Relaxed structures from a DFT study of interstitial H near the interface of pseudomorphic Si0.75Ge0.25 on Si(001)

They can include metastable forms and reference structures, such as a clean host or a free molecule. Learned potentials proposed many of the starting structures, and made any amorphous part.

A periodic cell (Ge60HSi420, charge -1), relaxed in HSE06:
481
Lattice="12.174 12.174 0 -12.174 12.174 0 0 0 32.9198" pbc="T T T"
Si -0.612 1.856 0.691
Ge -1.833 5.476 0.713
Si 1.828 6.684 0.708
Si -6.706 7.93 0.706
Si 5.469 7.928 0.706
Ge -3.059 9.14 0.711
Ge 9.121 9.137 0.711
Ge 0.629 10.309 0.69
Si -7.905 11.568 0.715
Si 4.269 11.566 0.715
Si -4.261 12.776 0.687
Si 7.915 12.777 0.682
Si -0.607 14.028 0.688
Si -9.137 15.207 0.713
Si 3.037 15.206 0.71
Si -5.495 16.464 0.691
Si 6.679 16.464 0.688
Ge -1.83 17.65 0.714
Si 1.829 18.858 0.708
Ge 0.628 22.48 0.686
Ge 0.011 0.022 2.082
Si -1.205 3.634 2.105
Si 2.403 4.851 2.062
Si -6.068 6.112 2.053
Si 6.106 6.113 2.055
Si -2.428 7.313 2.115
Si 1.231 8.479 2.109
Si -7.317 9.742 2.089
Si 4.854 9.74 2.087
Si -3.706 10.983 2.089
Si 8.471 10.985 2.083
Ge 0.012 12.201 2.088
Si -8.515 13.39 2.082
Si 3.658 13.39 2.08
Ge -4.865 14.619 2.085
Ge 7.309 14.62 2.083
Si -1.2 15.805 2.1
Si 2.405 17.024 2.059
Si -2.423 19.486 2.12
Si 1.231 20.653 2.108
Ge 4.248 5.498 3.438
Si -4.265 6.713 3.437
Ge 4.248 17.672 3.438
Si -4.259 18.883 3.437
Si -3.01 3.03 3.478
Si 0.601 4.27 3.461
Si -0.599 7.896 3.47
Si -9.135 9.138 3.467
Si 3.039 9.135 3.47
Si -5.507 10.361 3.467
Si 6.672 10.359 3.454
Ge -1.87 11.57 3.501
Ge 10.304 11.571 3.498
Si -10.315 12.783 3.462
Si 1.864 12.786 3.469
Si -6.709 13.98 3.467
Si 5.468 13.97 3.463
Si -3.002 15.204 3.471
Si 0.603 16.452 3.46
Si -0.592 20.069 3.477
Si -0.003 6.081 4.846
Si 3.61 7.32 4.846
Si -4.879 8.52 4.79
Si 7.298 8.524 4.778
Si -1.199 9.709 4.83
Si -9.705 10.979 4.823
Si 2.466 10.976 4.826
Si -6.089 12.186 4.846
Si 6.085 12.175 4.841
Ge -3.642 17.043 4.849
Si 3.612 19.495 4.841
Si -1.199 21.884 4.83
Ge 1.221 2.43 4.869
Ge -3.642 4.881 4.855
Si -2.457 13.422 4.897
Si 9.719 13.42 4.899
Ge 1.207 14.611 4.872
Ge -7.308 15.809 4.888
Ge 4.867 15.8 4.879
Si 0.005 18.253 4.859
Si 1.799 6.702 6.217
Ge -6.693 7.886 6.208
Ge 5.485 7.913 6.199
Ge -3.038 9.08 6.206
Ge 0.619 10.373 6.229
Si -7.918 11.625 6.209
Si 4.258 11.619 6.206
Si -4.289 12.825 6.233
Si 7.884 12.814 6.225
Si -1.793 17.639 6.25
Si 1.824 18.859 6.226
Ge -3.039 21.253 6.203
Ge 0.622 22.547 6.224
Si -0.637 1.828 6.269
Si 3.028 3.062 6.3
Si -1.789 5.464 6.254
Si -0.645 14.004 6.277
Si 3.027 15.226 6.29
Si -5.466 16.438 6.271
Si 6.706 16.426 6.266
Si -0.002 0.033 7.647
Si -1.225 3.646 7.643
Si 2.358 4.887 7.594
Si -2.449 7.246 7.622
Si 1.216 8.511 7.592
Ge -7.286 9.792 7.602
Ge 4.863 9.791 7.612
Ge -3.636 10.978 7.617
Ge 8.536 10.974 7.617
Si -0.003 12.208 7.647
Si -8.521 13.408 7.628
Si 3.651 13.4 7.623
Si -4.875 14.624 7.629
Si 7.296 14.611 7.623
Si -1.219 15.83 7.644
Si 2.428 17.055 7.627
Si 6.08 18.225 7.628
Si -6.044 18.269 7.595
Si -2.442 19.423 7.622
Si 1.216 20.677 7.584
H -7.395 16.006 7.816
Si 4.357 5.144 8.773
Si 0.59 4.275 9.01
Si -4.267 6.641 8.977
Ge -0.615 7.914 9.007
Ge 3.021 9.088 9.036
Si -5.457 10.35 9.012
Si 6.706 10.351 9.004
Si -1.799 11.577 9.03
Si 10.376 11.574 9.026
Si -10.34 12.805 8.992
Si 1.834 12.794 8.995
Si 5.471 14.027 8.984
Si -6.705 14.05 8.985
Si -3.05 15.204 9.001
Si 9.118 15.197 8.998
Si 0.614 16.439 9.005
Si 4.262 17.618 8.992
Si -4.258 18.842 8.983
Ge -0.61 20.092 9.004
Ge 3.011 21.323 9.004
Ge 3.711 7.099 10.3
Si 1.261 2.461 10.359
Si -3.687 4.838 10.357
Si 0.034 6.083 10.402
Ge -4.854 8.495 10.38
Ge 7.303 8.504 10.395
Si -1.219 9.762 10.415
Si -9.798 10.991 10.38
Si 2.381 10.964 10.365
Ge -6.054 12.207 10.365
Ge 6.115 12.198 10.381
Si -2.445 13.387 10.373
Si 9.732 13.384 10.372
Si 1.255 14.623 10.359
Si 4.865 15.818 10.385
Si -3.699 17.019 10.355
Si 0.026 18.249 10.389
Ge 3.659 19.443 10.412
Si -1.222 21.936 10.416
Si -7.293 15.781 10.456
Ge -0.578 1.798 11.745
Ge -1.854 5.512 11.739
Ge -0.582 13.967 11.749
Ge -1.861 17.683 11.735
Si 3.037 3.053 11.791
Si 1.852 6.679 11.766
Si 5.455 7.849 11.768
Si -6.673 7.87 11.8
Si -3.035 9.161 11.784
Si 9.133 9.163 11.784
Si 0.613 10.336 11.771
Ge -7.945 11.579 11.762
Ge 4.216 11.569 11.764
Si -4.225 12.798 11.791
Si 7.952 12.801 11.791
Si 3.044 15.227 11.762
Si -5.478 16.433 11.787
Si 6.687 16.429 11.755
Si 1.809 18.845 11.797
Si 0.607 22.516 11.773
Si -2.478 7.338 13.147
Si 1.249 8.509 13.111
Si 3.61 13.41 13.147
Si -4.841 14.623 13.138
Si 7.322 14.627 13.129
Si -2.481 19.513 13.143
Si 1.239 20.698 13.128
Ge -1.217 3.66 13.179
Si 2.44 4.877 13.153
Ge -7.295 9.712 13.187
Ge 4.882 9.693 13.173
Si -3.643 10.972 13.157
Si 8.529 10.972 13.16
Si 0.013 12.127 13.164
Si -8.569 13.406 13.159
Ge -1.219 15.833 13.178
Si 2.449 17.037 13.152
Si 6.096 18.233 13.162
Si -6.08 18.25 13.163
Si 0.01 24.307 13.166
Si 0.649 4.261 14.528
Si 4.263 5.477 14.527
Si -4.269 6.703 14.532
Ge -0.612 7.946 14.507
Si 3.019 9.101 14.548
Si 6.727 10.354 14.549
Si -1.818 11.552 14.521
Si 10.353 11.556 14.522
Si -10.348 12.737 14.528
Si 1.828 12.743 14.521
Ge -6.697 14.003 14.529
Ge 5.475 14.001 14.527
Si -3.076 15.243 14.549
Si 9.092 15.248 14.541
Si 0.648 16.43 14.525
Si 4.264 17.649 14.53
Si -4.271 18.88 14.533
Ge -0.622 20.12 14.513
Si -5.441 10.358 14.555
Si 3.019 21.276 14.557
Ge 1.23 2.416 15.92
Si -3.663 4.889 15.911
Ge 0.017 6.073 15.933
Si 3.658 7.293 15.906
Si -4.861 8.524 15.907
Si 7.314 8.526 15.908
Si -1.226 9.768 15.925
Si -9.745 10.935 15.91
Si 2.432 10.936 15.901
Si 6.084 12.148 15.924
Si -6.09 12.151 15.926
Ge -2.451 13.39 15.918
Ge 9.717 13.396 15.914
Ge 1.231 14.588 15.921
Si -7.302 15.856 15.923
Si 4.872 15.853 15.924
Si -3.662 17.064 15.91
Ge 0.019 18.245 15.932
Si 3.658 19.465 15.91
Si -1.23 21.946 15.928
Si -0.617 1.829 17.318
Si -1.851 5.466 17.298
Si 1.865 6.701 17.309
Si -6.691 7.918 17.268
Si 5.482 7.918 17.265
Si -3.044 9.13 17.28
Si 9.129 9.132 17.282
Si 0.608 10.356 17.278
Si -7.922 11.553 17.274
Si 4.251 11.552 17.271
Si -4.295 12.767 17.308
Si 7.877 12.768 17.307
Si -0.614 14 17.321
Si -9.096 15.226 17.302
Si 3.077 15.226 17.303
Si -5.477 16.449 17.28
Si 6.697 16.448 17.281
Si -1.85 17.638 17.297
Si 1.864 18.874 17.311
Si 0.605 22.529 17.282
Si -6.087 6.097 18.643
Si 6.087 6.097 18.641
Si -2.436 7.306 18.646
Si 1.223 8.531 18.645
Si -7.307 9.735 18.641
Si 4.867 9.735 18.639
Si -8.512 13.385 18.644
Si 3.662 13.383 18.643
Si -4.877 14.615 18.645
Si 7.296 14.615 18.645
Si -2.435 19.48 18.645
Si 1.221 20.703 18.647
Si -1.227 3.654 18.664
Si 2.445 4.868 18.662
Si -3.66 10.946 18.654
Si 8.514 10.948 18.655
Si 0.002 12.169 18.657
Si 12.173 12.171 18.657
Si -1.226 15.827 18.664
Si 2.445 17.041 18.664
Si 0.609 4.265 20.011
Si 4.27 5.482 20.015
Si -4.263 6.701 20.008
Si -0.605 7.913 20.002
Si -9.13 9.135 20.01
Si 3.045 9.135 20.009
Si -5.485 10.341 20.011
Si 6.688 10.342 20.01
Si -1.83 11.559 20.01
Si 10.344 11.56 20.011
Si -10.344 12.786 20.007
Si 1.832 12.785 20.008
Si -6.695 13.999 20.012
Si 5.479 13.999 20.012
Si -3.053 15.213 20.015
Si 9.121 15.214 20.015
Si 0.608 16.438 20.012
Si 4.269 17.656 20.016
Si -4.263 18.875 20.007
Si -0.606 20.085 20.004
Si 1.217 2.436 21.368
Si -3.657 4.872 21.368
Si 0.001 6.091 21.369
Si 3.652 7.308 21.37
Si -4.874 8.521 21.374
Si 7.301 8.521 21.373
Si -1.218 9.735 21.368
Si -9.737 10.961 21.369
Si 2.439 10.96 21.37
Si -6.086 12.172 21.369
Si 6.089 12.172 21.37
Si -2.438 13.386 21.37
Si 9.735 13.388 21.371
Si 1.217 14.609 21.368
Si -7.303 15.827 21.371
Si 4.871 15.826 21.372
Si -3.657 17.045 21.368
Si 0.001 18.264 21.37
Si 3.652 19.482 21.371
Si -1.219 21.909 21.368
Si -0.61 1.826 22.727
Si 3.042 3.047 22.728
Si -1.827 5.479 22.726
Si 1.826 6.699 22.73
Si -6.698 7.914 22.733
Si 5.476 7.913 22.733
Si -3.044 9.129 22.73
Si 9.129 9.129 22.73
Si 0.609 10.349 22.727
Si -7.912 11.569 22.73
Si 4.262 11.568 22.731
Si -4.261 12.778 22.732
Si 7.913 12.778 22.732
Si -0.61 13.999 22.727
Si 3.042 15.221 22.729
Si -5.478 16.434 22.732
Si 6.696 16.434 22.732
Si -1.828 17.652 22.727
Si 1.825 18.873 22.73
Si 0.608 22.523 22.727
Si -0.002 0.001 24.088
Si -1.218 3.653 24.087
Si 2.433 4.872 24.089
Si -6.089 6.086 24.091
Si 6.085 6.086 24.091
Si -2.436 7.303 24.089
Si 1.216 8.525 24.089
Si -7.305 9.742 24.09
Si 4.87 9.741 24.09
Si -3.652 10.955 24.093
Si 8.522 10.955 24.093
Si -0.002 12.175 24.088
Si -8.523 13.395 24.088
Si 3.651 13.394 24.089
Si -4.869 14.606 24.089
Si 7.305 14.607 24.09
Si -1.219 15.826 24.088
Si 2.433 17.046 24.089
Si -2.436 19.477 24.089
Si 1.216 20.699 24.089
Si -3.044 3.042 25.449
Si 0.607 4.264 25.449
Si 4.259 5.479 25.449
Si -4.261 6.694 25.45
Si -0.61 7.914 25.449
Si -9.132 9.134 25.448
Si 3.043 9.134 25.448
Si -10.35 12.787 25.448
Si 1.824 12.786 25.448
Si -6.697 14 25.448
Si 5.477 14 25.448
Si -3.044 15.215 25.449
Si 0.607 16.437 25.449
Si 4.259 17.652 25.449
Si -4.261 18.867 25.45
Si -0.611 20.088 25.45
Si -5.48 10.347 25.451
Si 6.695 10.347 25.451
Si -1.826 11.567 25.452
Si 10.348 11.567 25.452
Si 1.217 2.439 26.809
Si -3.655 4.866 26.81
Si -0.002 6.089 26.811
Si 3.65 7.306 26.806
Si -4.869 8.521 26.808
Si 7.305 8.52 26.809
Si -1.218 9.74 26.811
Si -9.74 10.961 26.807
Si 2.434 10.961 26.808
Si -6.09 12.174 26.809
Si 6.084 12.174 26.808
Si -2.435 13.393 26.814
Si 9.739 13.393 26.813
Si 1.216 14.613 26.81
Si -7.306 15.826 26.808
Si 4.868 15.826 26.807
Si -3.656 17.039 26.81
Si -0.003 18.262 26.811
Si 3.65 19.48 26.804
Si -1.218 21.914 26.811
Si -0.607 1.831 28.172
Si 3.044 3.046 28.169
Si -1.83 5.476 28.169
Si 1.826 6.7 28.168
Si -6.697 7.911 28.163
Si 5.478 7.91 28.164
Si -3.045 9.133 28.17
Si 9.129 9.133 28.171
Si 0.61 10.35 28.168
Si -7.917 11.569 28.171
Si 4.259 11.567 28.17
Si -4.266 12.784 28.17
Si 7.909 12.783 28.169
Si -0.608 14.005 28.173
Si 3.045 15.22 28.169
Si -5.483 16.432 28.171
Si 6.691 16.432 28.17
Si -1.83 17.648 28.169
Si 1.826 18.873 28.167
Si 0.61 22.525 28.167
Si 0.005 0.003 29.527
Si -1.218 3.655 29.537
Si 2.436 4.874 29.528
Si 6.077 6.084 29.527
Si -2.442 7.302 29.524
Si 1.22 8.526 29.529
Si -7.303 9.736 29.52
Si 4.872 9.736 29.521
Si -3.654 10.96 29.531
Si 8.52 10.961 29.531
Si 0.005 12.176 29.527
Si -8.523 13.397 29.533
Si 3.652 13.396 29.531
Si -4.877 14.606 29.533
Si 7.297 14.606 29.532
Si -1.219 15.828 29.538
Si 2.436 17.048 29.527
Si 6.077 18.259 29.526
Si -2.442 19.474 29.524
Si 1.221 20.7 29.527
Si 0.616 4.266 30.891
Si 4.255 5.481 30.899
Si -4.274 6.698 30.881
Si -0.612 7.909 30.876
Si -9.12 9.127 30.887
Si 3.054 9.126 30.888
Si -5.486 10.351 30.885
Si 6.69 10.351 30.887
Si -1.823 11.575 30.884
Si 10.351 11.575 30.883
Si -10.346 12.785 30.894
Si 1.829 12.784 30.891
Si -6.701 14.003 30.902
Si 5.473 14.002 30.901
Si -3.051 15.214 30.892
Si 9.123 15.215 30.889
Si 0.616 16.44 30.89
Si 4.255 17.655 30.898
Si -4.273 18.871 30.883
Si -0.611 20.081 30.873
Si -3.682 4.868 32.234
Si 0.018 6.1 32.244
Si -4.903 8.518 32.238
Si 7.273 8.517 32.24
Si -1.222 9.737 32.218
Si -9.699 10.961 32.239
Si 2.474 10.961 32.238
Si -3.681 17.041 32.237
Si 0.019 18.273 32.243
Si -1.222 21.909 32.214
Si 1.22 2.439 32.254
Si 3.649 7.305 32.267
Si -6.089 12.172 32.257
Si 6.085 12.172 32.257
Si -2.432 13.393 32.258
Si 9.743 13.395 32.255
Si 1.222 14.611 32.251
Si -7.319 15.829 32.265
Si 4.855 15.829 32.263
Si 3.649 19.48 32.266
